Relaxed structures: F-43m LiAlGe(110) on R-3c NdAlO3(11-20)

3 cells of LiAlGe(110) on 2 of NdAlO3(11-20), with [1-1-2] along [2-201]; the film is strained by +3.1% and +2.0% in the plane and −0.7% along its normal. The learned potential PET-MAD placed the film on the substrate, for up to three pairs of terminations. DFT then relaxed up to 6 Å on each side of the interface, with the rest of the substrate held and the rest of the film rigid, and the same atoms of each slab alone.

The interface (61 Al, 33 Ge, 33 Li, 28 Nd and 84 O atoms), relaxed in r2SCAN+rVV10:
239
Lattice="-0.0807 7.4897 0 -10.5525 0 0 0 0 56" pbc="T T F"
O -6.935 0.033 7.492
O -1.659 0.033 7.492
O -8.94 3.714 7.489
O -3.663 3.714 7.489
O -10.611 5.619 8.357
Nd -7.976 5.621 8.412
O -5.334 5.619 8.357
Nd -2.7 5.621 8.412
Nd -7.936 1.874 8.481
Nd -2.66 1.874 8.481
O -5.298 1.87 8.558
O -0.021 1.87 8.558
Al -10.387 3.769 8.6
Al -5.111 3.769 8.6
Al -5.565 7.466 8.6
Al -0.289 7.466 8.6
O -6.729 3.815 9.633
O -1.453 3.815 9.633
O -9.225 7.42 9.641
O -3.949 7.42 9.641
O -9.405 3.821 10.108
O -4.129 3.821 10.108
O -6.548 7.41 10.108
O -1.272 7.41 10.108
O -7.933 1.873 11.062
O -2.656 1.873 11.062
Al -7.923 0.01 11.222
Al -2.647 0.01 11.222
Nd -5.297 1.873 11.199
Nd -0.02 1.873 11.199
Al -7.947 3.734 11.221
Al -2.671 3.734 11.221
Nd -5.337 5.619 11.235
Nd -0.06 5.619 11.235
O -7.976 5.616 11.367
O -2.7 5.616 11.367
O -9.352 0.128 12.442
O -4.076 0.128 12.442
O -6.517 3.617 12.44
O -1.241 3.617 12.44
O -6.72 0.13 12.716
O -1.444 0.13 12.716
O -9.15 3.613 12.717
O -3.873 3.613 12.717
O -5.337 5.617 13.664
O -0.06 5.617 13.664
Al -5.276 0 13.915
Al 0 0 13.915
Nd -7.934 1.872 13.915
Nd -2.658 1.872 13.915
Al -5.317 3.745 13.915
Al -0.04 3.745 13.915
Nd -7.975 5.617 13.915
Nd -2.699 5.617 13.915
O -5.296 1.872 14.166
O -0.02 1.872 14.166
O -6.762 3.921 15.119
O -1.486 3.921 15.119
O -9.188 7.313 15.119
O -3.912 7.313 15.119
O -9.4 3.921 15.369
O -4.124 3.921 15.369
O -6.55 7.313 15.369
O -1.273 7.313 15.369
O -7.934 1.872 16.323
O -2.658 1.872 16.323
Al -7.914 0 16.573
Al -2.638 0 16.573
Nd -5.296 1.872 16.573
Nd -0.02 1.872 16.573
Al -7.955 3.745 16.573
Al -2.678 3.745 16.573
Nd -5.337 5.617 16.573
Nd -0.06 5.617 16.573
O -7.975 5.617 16.824
O -2.699 5.617 16.824
O -9.36 0.177 17.777
O -4.083 0.177 17.777
O -6.509 3.568 17.777
O -1.233 3.568 17.777
O -6.722 0.177 18.028
O -1.445 0.177 18.028
O -9.147 3.568 18.028
O -3.871 3.568 18.028
O -5.337 5.617 18.981
O -0.06 5.617 18.981
Al -5.276 0 19.231
Al 0 0 19.231
Nd -7.934 1.872 19.231
Nd -2.658 1.872 19.231
Al -5.317 3.745 19.231
Al -0.04 3.745 19.231
Nd -7.975 5.617 19.231
Nd -2.699 5.617 19.231
O -5.296 1.872 19.482
O -0.02 1.872 19.482
O -1.54 3.865 20.345
O -6.815 3.882 20.394
O -9.148 7.359 20.426
O -3.875 7.36 20.376
O -9.433 3.869 20.736
O -4.17 3.878 20.715
O -6.511 7.348 20.75
O -1.235 7.376 20.715
O -7.91 1.867 21.791
O -2.697 1.87 21.756
Al -2.66 3.785 21.84
Nd -10.523 1.841 21.891
Nd -5.306 1.878 21.884
Al -7.959 3.783 21.909
Nd -5.313 5.634 21.942
Nd -0.076 5.595 21.919
Al -7.974 7.448 21.935
Al -2.729 7.449 21.861
O -2.677 5.616 21.958
O -7.993 5.617 22.107
O -1.134 3.623 22.905
O -4.155 0.041 22.988
O -6.482 3.74 23.015
O -9.319 0.047 23.116
O -1.478 0.014 23.396
O -3.842 3.794 23.39
O -6.766 0.02 23.544
O -9.072 3.666 23.499
Nd -2.637 1.923 24.328
O -0.127 5.563 24.335
O -5.259 1.964 24.444
Al -5.394 3.775 24.429
O -0.044 1.781 24.505
Al -10.591 7.461 24.459
Al -5.172 0.105 24.59
Nd -7.918 1.901 24.596
Al -0.147 3.65 24.572
O -5.224 5.648 24.619
Nd -2.682 5.62 24.59
Nd -8.078 5.614 24.678
O -1.751 3.642 25.428
O -3.574 0.26 25.558
O -6.683 3.854 25.711
O -9.627 7.15 25.976
Li -5.287 5.537 26.807
Ge -9.534 3.545 27.105
Ge -6.288 0.648 27.162
Li -1.639 3.501 27.234
Li -8.891 0.835 27.341
Al -10.462 6.035 27.301
Al -3.696 0.436 27.382
Al -7.051 3.216 27.384
Ge -2.547 5.807 27.528
Li -5.235 2.045 29.239
Ge -2.623 2.053 29.195
Al -10.53 2.16 29.245
Ge -6.059 4.566 29.285
Li -8.736 4.673 29.305
Al -7.084 7.025 29.307
Al -3.438 4.515 29.417
Ge -9.689 7.143 29.419
Li -1.735 7.143 29.469
Ge -6.088 0.804 31.375
Al -3.465 0.809 31.378
Li -8.702 0.9 31.437
Ge -9.649 3.35 31.363
Al -6.986 3.314 31.365
Li -1.72 3.305 31.386
Al -10.575 5.824 31.436
Li -5.245 5.833 31.4
Ge -2.638 5.792 31.463
Al -10.511 2.066 33.486
Li -5.225 2.091 33.486
Ge -2.594 2.071 33.485
Li -8.769 4.587 33.486
Ge -6.138 4.568 33.485
Al -3.503 4.563 33.486
Ge -9.683 7.065 33.485
Al -7.047 7.059 33.486
Li -1.761 7.084 33.486
Li -8.729 0.843 35.576
Ge -6.098 0.823 35.575
Al -3.462 0.818 35.575
Ge -9.642 3.32 35.575
Al -7.007 3.314 35.575
Li -1.721 3.339 35.576
Al -10.551 5.811 35.575
Li -5.265 5.836 35.576
Ge -2.634 5.816 35.575
Al -10.511 2.066 37.665
Li -5.225 2.091 37.666
Ge -2.594 2.071 37.665
Li -8.769 4.587 37.666
Ge -6.138 4.568 37.665
Al -3.503 4.563 37.665
Ge -9.683 7.065 37.665
Al -7.047 7.059 37.665
Li -1.761 7.084 37.666
Li -8.729 0.843 39.755
Ge -6.098 0.823 39.755
Al -3.462 0.818 39.755
Ge -9.642 3.32 39.755
Al -7.007 3.314 39.755
Li -1.721 3.339 39.755
Al -10.551 5.811 39.755
Li -5.265 5.836 39.755
Ge -2.634 5.816 39.755
Al -10.511 2.066 41.845
Li -5.225 2.091 41.845
Ge -2.594 2.071 41.845
Li -8.769 4.587 41.845
Ge -6.138 4.568 41.845
Al -3.503 4.563 41.845
Ge -9.683 7.065 41.845
Al -7.047 7.059 41.845
Li -1.761 7.084 41.845
Li -8.729 0.842 43.924
Ge -6.103 0.814 43.912
Al -3.469 0.807 43.942
Ge -9.648 3.31 43.912
Al -7.013 3.303 43.942
Li -1.721 3.338 43.924
Al -10.557 5.8 43.942
Li -5.265 5.835 43.924
Ge -2.64 5.807 43.912
Li -5.199 2.126 45.976
Ge -2.558 2.12 46.048
Li -8.744 4.622 45.976
Ge -6.103 4.617 46.048
Ge -9.647 7.113 46.048
Li -1.735 7.119 45.976
Al -10.473 2.116 46.071
Al -3.465 4.612 46.071
Al -7.009 7.109 46.071
Al -3.691 0.498 47.631
Al -7.235 2.994 47.631
Al -0.227 5.491 47.631
Ge -6.117 0.811 48.173
Ge -9.661 3.308 48.173
Ge -2.653 5.804 48.173
Li -8.808 0.739 48.405
Li -1.8 3.236 48.405
Li -5.345 5.732 48.405

The strained slab of F-43m LiAlGe(110) alone (33 Al, 33 Ge and 33 Li atoms), relaxed in r2SCAN+rVV10:
99
Lattice="-0.0807 7.4897 0 -10.5525 0 0 0 0 34.56" pbc="T T F"
Li -8.79 0.773 6.532
Li -1.781 3.27 6.532
Li -5.326 5.767 6.531
Ge -6.11 0.825 6.772
Ge -9.655 3.321 6.771
Ge -2.647 5.818 6.771
Al -3.666 0.541 7.299
Al -7.21 3.038 7.299
Al -0.202 5.534 7.299
Al -10.468 2.131 8.89
Ge -2.546 2.145 8.891
Ge -6.09 4.641 8.891
Al -3.459 4.628 8.89
Ge -9.634 7.138 8.891
Al -7.004 7.125 8.89
Li -5.179 2.163 8.995
Li -8.724 4.66 8.995
Li -1.716 7.157 8.995
Ge -6.091 0.831 11.023
Al -3.456 0.836 11.013
Li -8.709 0.864 11.021
Ge -9.635 3.328 11.023
Al -7 3.333 11.012
Li -1.701 3.36 11.021
Al -10.544 5.829 11.013
Ge -2.627 5.824 11.023
Li -5.245 5.857 11.021
Al -10.497 2.089 13.104
Li -5.211 2.114 13.104
Ge -2.58 2.094 13.104
Li -8.755 4.61 13.104
Ge -6.125 4.591 13.104
Al -3.489 4.585 13.104
Ge -9.669 7.087 13.104
Al -7.033 7.082 13.104
Li -1.747 7.107 13.104
Ge -6.084 0.846 15.194
Al -3.449 0.84 15.194
Li -8.715 0.865 15.194
Ge -9.629 3.343 15.194
Al -6.993 3.337 15.194
Li -1.707 3.362 15.194
Al -10.537 5.834 15.194
Ge -2.621 5.839 15.194
Li -5.251 5.859 15.194
Al -10.497 2.089 17.284
Li -5.211 2.114 17.284
Ge -2.58 2.094 17.284
Li -8.755 4.61 17.284
Ge -6.125 4.591 17.284
Al -3.489 4.585 17.284
Ge -9.669 7.087 17.284
Al -7.033 7.082 17.284
Li -1.747 7.107 17.284
Ge -6.084 0.846 19.373
Al -3.449 0.84 19.374
Li -8.715 0.865 19.374
Ge -9.629 3.343 19.373
Al -6.993 3.337 19.374
Li -1.707 3.362 19.374
Al -10.537 5.834 19.374
Ge -2.621 5.839 19.373
Li -5.251 5.859 19.374
Al -10.497 2.089 21.464
Li -5.211 2.114 21.464
Ge -2.58 2.094 21.463
Li -8.755 4.61 21.464
Ge -6.125 4.591 21.463
Al -3.489 4.585 21.464
Ge -9.669 7.087 21.463
Al -7.033 7.082 21.464
Li -1.747 7.107 21.464
Ge -6.09 0.837 23.53
Li -8.715 0.865 23.543
Ge -9.634 3.333 23.53
Li -1.707 3.361 23.543
Ge -2.626 5.83 23.53
Li -5.252 5.858 23.543
Al -3.455 0.83 23.561
Al -6.999 3.326 23.561
Al -10.544 5.823 23.561
Li -5.186 2.149 25.595
Li -8.73 4.645 25.595
Li -1.722 7.142 25.595
Al -10.459 2.139 25.69
Ge -2.544 2.143 25.667
Ge -6.089 4.639 25.667
Al -3.451 4.635 25.69
Ge -9.633 7.136 25.667
Al -6.995 7.132 25.69
Al -3.677 0.521 27.25
Al -7.221 3.017 27.25
Al -0.213 5.514 27.25
Ge -6.103 0.834 27.792
Ge -9.647 3.331 27.792
Ge -2.639 5.827 27.792
Li -8.794 0.762 28.024
Li -1.787 3.259 28.024
Li -5.331 5.755 28.024
